Relaxed surfaces of HoPdSn (P-62m)

Miller indices refer to the conventional cell with roughly a = 7.5 Å, c = 4.0 Å. A slab's termination, or an adsorbate's site, needn't be the most stable one. Unless it was free, the lattice is the bulk crystal's, which may come from another functional.

A (11-21) slab (12 Ho, 12 Pd and 12 Sn atoms), relaxed in r2SCAN with the first 18 atoms held:
36
Lattice="8.46 0 0 -1.4187 8.3402 0 0 0 24.8706" pbc="T T F"
Sn 0.087 0.103 10.437
Pd 1.874 2.22 10.393
Ho 5.089 6.028 10.899
Sn 4.511 2.757 11.052
Sn 1.961 4.91 11.052
Ho 7.653 3.124 11.502
Ho 1.796 8.068 11.502
Pd 6.104 0.55 11.755
Pd -0.482 6.11 11.755
Pd 3.748 4.44 13.116
Sn 1.961 2.323 13.16
Ho 6.963 8.248 13.622
Sn 6.386 4.977 13.775
Sn 3.835 7.13 13.775
Ho 5.089 1.948 14.225
Ho 1.067 5.344 14.225
Pd 7.978 2.77 14.478
Pd 1.393 8.33 14.478
Sn 5.389 6.383 7.741
Pd 0.087 0.103 7.822
Sn 2.787 0.676 8.131
Sn 0.199 2.861 8.131
Ho 3.309 3.919 8.324
Ho 5.886 1.028 8.781
Ho 0.026 5.975 8.781
Pd 6.192 4.005 9.106
Pd 2.91 6.776 9.106
Pd 5.686 6.734 15.798
Sn 3.873 4.588 16.101
Ho 1.822 2.158 16.231
Sn 7.266 0.999 16.698
Sn -0.234 7.331 16.698
Ho 6.982 4.183 16.763
Ho 2.953 7.584 16.763
Pd 4.768 2.125 16.935
Pd 1.296 5.056 16.935

A (30-32) slab (24 Ho, 24 Pd and 24 Sn atoms), relaxed in r2SCAN:
72
Lattice="7.4643 0 0 0 17.6024 0 0 0 26.2357" pbc="T T F"
Sn 2.801 2.29 7.668
Sn 1.869 13.692 7.966
Ho 1.473 16.945 7.988
Pd 3.633 4.784 8.132
Sn 2.917 7.535 8.081
Ho 0.812 4.877 8.153
Pd 0.167 1.955 8.32
Pd 0.172 7.806 8.309
Ho 1.567 10.417 8.48
Sn 6.507 12.368 8.901
Ho 5.293 9.465 9.177
Sn 5.646 6.178 9.288
Pd 3.608 0.322 9.543
Pd 3.696 12.092 9.469
Pd 7.394 14.887 9.539
Ho 4.416 14.927 9.565
Sn 6.34 17.487 9.658
Ho 5.233 2.872 9.756
Ho 1.475 1.943 10.701
Sn 2.766 4.906 10.662
Pd 7.456 4.578 10.905
Pd 3.744 7.439 10.902
Ho 0.711 7.489 10.937
Pd 0.012 10.443 10.897
Sn 1.888 16.23 10.985
Sn 2.811 10.022 11.248
Ho 1.481 12.973 11.213
Ho 5.271 12.115 11.998
Sn 6.481 15.037 12.111
Pd 7.437 0.005 12.394
Pd 3.726 2.943 12.389
Sn 5.672 8.832 12.353
Pd 3.729 14.679 12.392
Ho 4.43 17.6 12.398
Sn 6.475 2.6 12.712
Ho 5.237 5.544 12.653
Sn 2.743 7.552 13.523
Ho 1.505 4.608 13.582
Pd 7.458 7.209 13.847
Pd 3.705 10.148 13.842
Ho 0.698 10.155 13.838
Pd 7.461 13.076 13.844
Sn 1.94 1.321 13.883
Sn 2.749 12.718 14.125
Ho 1.539 15.64 14.237
Sn 6.544 0.13 14.988
Ho 5.213 14.782 15.023
Pd 0.012 2.713 15.334
Ho 4.443 2.664 15.298
Pd 3.724 5.575 15.331
Sn 5.62 11.525 15.251
Pd 3.744 17.312 15.339
Ho 5.207 8.209 15.534
Sn 6.498 5.246 15.574
Ho 1.5 7.28 16.48
Sn 2.608 10.268 16.578
Pd 7.341 9.83 16.693
Ho 0.684 12.828 16.671
Pd 3.662 12.868 16.697
Pd 7.428 15.663 16.766
Sn 1.913 3.974 16.947
Ho 1.561 0.687 17.059
Sn 2.775 15.387 17.334
Ho 5.299 17.338 17.756
Pd 3.904 2.346 17.926
Pd 3.899 8.197 17.916
Ho 4.544 5.275 18.083
Pd 7.366 5.368 18.104
Sn 6.649 2.618 18.155
Ho 5.205 10.81 18.248
Sn 5.601 14.062 18.27
Sn 6.533 7.863 18.568

A (20-21) slab (15 Ho, 15 Pd and 15 Sn atoms), relaxed in r2SCAN with the first 16 atoms held:
45
Lattice="7.4643 0 0 3.7321 10.2571 0 0 0 27.0985" pbc="T T F"
Ho 4.425 3.092 11.434
Pd 7.464 3.092 11.434
Sn 6.501 5.689 11.393
Sn 6.501 0.494 11.475
Pd 3.732 0.188 11.852
Ho 8.984 7.842 11.9
Sn 1.927 4.637 12.689
Ho 1.52 1.433 13.478
Pd 3.732 9.087 13.525
Ho 4.425 6.183 13.944
Pd 7.464 6.183 13.944
Sn 6.501 8.781 13.903
Sn 6.501 3.586 13.985
Ho 5.252 0.676 14.41
Pd 3.732 3.279 14.362
Sn 9.391 7.729 15.198
Sn 5.523 8.719 7.702
Ho 5.273 5.573 8.63
Sn 6.606 2.651 8.658
Pd 3.864 3.002 8.814
Sn 2.79 7.605 8.803
Ho 4.447 0.048 9.007
Pd 11.133 10.217 8.978
Ho 8.987 4.778 9.442
Pd 7.438 7.459 9.364
Sn 1.867 1.56 10.048
Pd 3.715 6.011 11.026
Ho 5.232 8.612 10.982
Ho 8.989 4.518 15.981
Pd 7.46 1.925 16.085
Sn 2.784 1.588 16.386
Sn 6.496 6.699 16.434
Ho 4.42 9.281 16.418
Pd 7.477 9.303 16.464
Pd 3.72 6.351 16.881
Ho 5.215 3.759 16.972
Sn 5.622 0.568 17.895
Pd 7.555 4.998 18.37
Ho 9.001 7.603 18.438
Ho 0.791 2.078 18.834
Pd 3.633 2.189 18.857
Sn 2.781 4.739 19.13
Pd 3.894 9.322 19.056
Ho 5.304 6.745 19.206
Sn 6.63 9.698 19.228

A (10-10) slab (12 Ho, 12 Pd and 12 Sn atoms), relaxed in r2SCAN:
36
Lattice="3.9819 0 0 0 14.9286 0 0 0 28.2685" pbc="T T F"
Sn 1.991 5.418 7.479
Pd 0 7.184 7.915
Ho 0 3.07 7.953
Sn 1.991 0.883 9.239
Sn 1.991 8.529 9.175
Pd 1.991 3.742 9.846
Pd 1.991 11.165 9.999
Ho 0 5.98 10.298
Ho 0 13.492 10.34
Ho 0 2.225 11.542
Ho 0 9.681 11.463
Pd 1.991 7.517 11.938
Pd 1.991 0.017 11.968
Sn 1.991 4.733 12.474
Sn 1.991 12.218 12.492
Sn 1.991 1.83 14.134
Pd 0 3.758 14.134
Ho 0 6.788 14.134
Sn 1.991 9.282 14.134
Pd 0 11.209 14.134
Ho 0 14.28 14.134
Sn 1.991 4.733 15.794
Sn 1.991 12.218 15.776
Pd 1.991 0.017 16.301
Pd 1.991 7.517 16.331
Ho 0 2.225 16.727
Ho 0 9.681 16.805
Ho 0 13.492 17.929
Ho 0 5.98 17.97
Pd 1.991 11.165 18.27
Pd 1.991 3.742 18.423
Sn 1.991 0.883 19.03
Sn 1.991 8.529 19.093
Ho 0 3.07 20.315
Pd 0 7.184 20.353
Sn 1.991 5.418 20.789
